Relaxed structures: Ag3Sn with Cu on 4 of 18 Ag sites and Sb on 1 of 6 Sn sites

The cell and atoms relaxed within their starting symmetry. The learned potential PET-MAD chose the sites of any additives.

The crystal (Ag14Cu4SbSn5), relaxed in r2SCAN:
24
Lattice="6.9619 -0.0187 -0.005 3.1807 6.8579 -0.0033 0.553 1.5603 8.9947" pbc="T T T"
Ag 4.458 5.013 0.215
Ag 2.252 3.117 0.503
Sb 6.334 2.807 0.994
Ag 4.067 0.957 1.234
Ag 1.294 0.662 1.771
Sn 9.171 5.67 1.988
Ag 6.315 5.399 2.502
Ag 4.058 3.509 2.78
Ag 8.263 3.215 3.417
Ag 6.046 1.311 3.641
Sn 3.094 1.128 4.243
Ag 4.11 6.037 4.267
Ag 8.165 5.778 4.806
Sn 5.925 3.825 5.068
Cu 3.119 3.631 5.503
Cu 0.839 1.781 5.756
Cu 5.051 1.438 6.233
Cu 5.971 6.44 6.487
Sn 3.168 6.247 6.903
Ag 7.888 4.28 7.159
Ag 4.97 4.03 7.697
Sn 2.805 2.085 7.76
Ag 6.823 1.864 8.345
Ag 7.802 6.851 8.574
